Relaxed structures from a DFT study of the reaction PH3(g) → PH2* + H* (dissociative adsorption; PH2 goes to the Si atom and H to the C atom) at two bonded surface atoms (bare Si and bare C) on otherwise H-covered 4H-SiC(11-20)

They can include metastable forms and reference structures, such as a clean host or a free molecule. Learned potentials proposed many of the starting structures, and made any amorphous part.

A slab (C40H33PSi40), relaxed in r2SCAN+rVV10 with the first 32 atoms held:
114
Lattice="10.6518 0 0 0 10.0684 0 0 0 22.5" pbc="T T F"
H 0.185 2.021 6
H 5.511 2.021 6
H 3.736 4.538 6
H 9.062 4.538 6
H 1.59 7.055 6
H 6.916 7.055 6
H 3.365 9.572 6
H 8.691 9.572 6
H 3.172 2.25 6.335
H 8.498 2.25 6.335
H 1.397 4.767 6.335
H 6.723 4.767 6.335
H 3.929 7.284 6.335
H 9.255 7.284 6.335
H 0.379 9.801 6.335
H 5.704 9.801 6.335
Si 2.663 0 7.217
Si 7.989 0 7.217
C 2.663 1.89 7.217
C 7.989 1.89 7.217
Si 0.888 2.517 7.217
Si 6.213 2.517 7.217
C 0.888 4.407 7.217
C 6.213 4.407 7.217
Si 4.438 5.034 7.217
Si 9.764 5.034 7.217
C 4.438 6.924 7.217
C 9.764 6.924 7.217
Si 0.888 7.551 7.217
Si 6.213 7.551 7.217
C 0.888 9.441 7.217
C 6.213 9.441 7.217
Si 5.319 0.004 8.739
Si 10.641 0.004 8.737
C -0.001 1.895 8.743
C 5.326 1.895 8.742
Si 3.557 2.519 8.738
Si 8.879 2.522 8.739
C 3.552 4.4 8.748
C 8.881 4.402 8.744
Si 1.781 5.038 8.739
Si 7.11 5.037 8.741
C 1.776 6.929 8.744
C 7.102 6.929 8.743
Si 3.546 7.555 8.737
Si 8.871 7.555 8.739
C 3.546 9.436 8.745
C 8.872 9.436 8.745
Si 2.656 0.004 10.276
Si 7.983 0.003 10.279
C 2.663 1.896 10.276
C 7.991 1.895 10.275
Si 0.89 2.52 10.277
Si 6.216 2.525 10.28
C 0.887 4.407 10.273
C 6.227 4.412 10.273
Si 4.454 5.034 10.272
Si 9.761 5.036 10.281
C 4.438 6.927 10.272
C 9.761 6.929 10.276
Si 0.88 7.555 10.275
Si 6.216 7.552 10.283
C 0.882 9.441 10.274
C 6.209 9.438 10.273
Si 5.322 0.009 11.808
Si 10.641 0.002 11.809
C -0.001 1.891 11.816
C 5.327 1.887 11.813
Si 3.567 2.515 11.806
Si 8.878 2.526 11.811
C 3.529 4.401 11.829
C 8.879 4.403 11.818
Si 1.769 5.042 11.807
C 1.775 6.928 11.815
C 7.104 6.927 11.822
Si 3.541 7.564 11.794
Si 8.868 7.555 11.812
C 3.548 9.44 11.814
C 8.874 9.438 11.818
Si 7.1 5.027 11.864
Si 4.586 5.074 13.2
Si 2.654 0.009 13.333
Si 7.976 0.026 13.337
C 2.644 1.885 13.317
C 7.972 1.893 13.317
Si 0.889 2.526 13.333
Si 6.234 2.587 13.331
C 0.856 4.389 13.31
C 6.21 4.398 13.329
Si 9.751 5.042 13.349
C 4.461 6.927 13.299
C 9.779 6.918 13.324
Si 0.875 7.558 13.331
Si 6.226 7.563 13.348
C 0.91 9.419 13.315
C 6.234 9.425 13.311
H 3.171 2.226 14.217
H 8.479 2.27 14.212
H 1.357 4.754 14.215
H 3.933 7.277 14.193
H 9.266 7.293 14.217
H 0.392 9.769 14.218
H 5.722 9.783 14.214
H 5.533 2.042 14.546
H 0.214 2.061 14.584
H 9.1 4.575 14.602
H 1.576 7.087 14.574
H 6.884 7.126 14.613
H 3.34 9.619 14.58
H 8.662 9.625 14.58
P 3.987 4.607 15.444
H 4.531 3.415 15.947
H 2.736 4.637 16.108
H 4.687 5.578 16.18

A slab (C40H33PSi40), relaxed in r2SCAN+rVV10 with the first 32 atoms held:
114
Lattice="10.6518 0 0 0 10.0684 0 0 0 22.5" pbc="T T F"
H 0.185 2.021 6
H 5.511 2.021 6
H 3.736 4.538 6
H 9.062 4.538 6
H 1.59 7.055 6
H 6.916 7.055 6
H 3.365 9.572 6
H 8.691 9.572 6
H 3.172 2.25 6.335
H 8.498 2.25 6.335
H 1.397 4.767 6.335
H 6.723 4.767 6.335
H 3.929 7.284 6.335
H 9.255 7.284 6.335
H 0.379 9.801 6.335
H 5.704 9.801 6.335
Si 2.663 0 7.217
Si 7.989 0 7.217
C 2.663 1.89 7.217
C 7.989 1.89 7.217
Si 0.888 2.517 7.217
Si 6.213 2.517 7.217
C 0.888 4.407 7.217
C 6.213 4.407 7.217
Si 4.438 5.034 7.217
Si 9.764 5.034 7.217
C 4.438 6.924 7.217
C 9.764 6.924 7.217
Si 0.888 7.551 7.217
Si 6.213 7.551 7.217
C 0.888 9.441 7.217
C 6.213 9.441 7.217
Si 5.318 0.004 8.74
Si 10.641 0.004 8.738
C -0.001 1.895 8.743
C 5.325 1.895 8.743
Si 3.556 2.516 8.74
Si 8.88 2.521 8.74
C 3.55 4.398 8.748
C 8.882 4.402 8.744
Si 1.779 5.039 8.741
Si 7.113 5.037 8.738
C 1.776 6.929 8.744
C 7.102 6.929 8.743
Si 3.545 7.556 8.736
Si 8.871 7.555 8.739
C 3.546 9.436 8.745
C 8.872 9.436 8.745
Si 2.654 0.003 10.276
Si 7.983 0.004 10.28
C 2.662 1.895 10.275
C 7.991 1.896 10.276
Si 0.888 2.519 10.28
Si 6.217 2.523 10.281
C 0.888 4.407 10.276
C 6.232 4.411 10.27
Si 4.461 5.036 10.26
Si 9.762 5.036 10.282
C 4.437 6.927 10.274
C 9.761 6.929 10.276
Si 0.879 7.555 10.276
Si 6.216 7.554 10.282
C 0.88 9.441 10.274
C 6.208 9.438 10.273
Si 5.32 0.005 11.809
Si 10.64 0.004 11.811
C 5.325 1.884 11.812
C 10.649 1.892 11.817
Si 3.564 2.503 11.81
Si 8.877 2.525 11.815
C 3.526 4.392 11.831
C 8.883 4.403 11.821
Si 1.765 5.043 11.814
C 1.773 6.928 11.816
C 7.104 6.931 11.822
Si 3.535 7.567 11.796
Si 8.87 7.557 11.814
C 3.546 9.439 11.814
C 8.872 9.44 11.819
Si 7.11 5.035 11.856
Si 4.646 5.105 13.101
Si 2.652 0.007 13.338
Si 7.975 0.025 13.341
C 2.645 1.88 13.318
C 7.966 1.892 13.319
Si 0.892 2.524 13.338
Si 6.224 2.578 13.336
C 0.86 4.388 13.316
C 6.213 4.394 13.318
C 4.463 6.917 13.298
C 9.778 6.918 13.325
Si 0.873 7.56 13.337
C 0.907 9.42 13.314
C 6.231 9.426 13.314
Si 9.755 5.042 13.357
Si 6.232 7.565 13.357
H 3.166 2.23 14.217
H 8.47 2.269 14.217
H 1.372 4.746 14.22
H 3.939 7.202 14.216
H 9.267 7.293 14.219
H 0.392 9.77 14.219
H 5.721 9.784 14.218
H 0.209 2.056 14.582
H 5.522 2.078 14.563
H 9.096 4.573 14.604
H 1.575 7.095 14.575
H 6.893 7.12 14.613
H 3.341 9.605 14.577
H 8.662 9.623 14.58
H 3.658 4.257 14.915
H 4.944 5.267 16.175
H 2.923 5.701 16.192
P 3.734 4.541 16.321
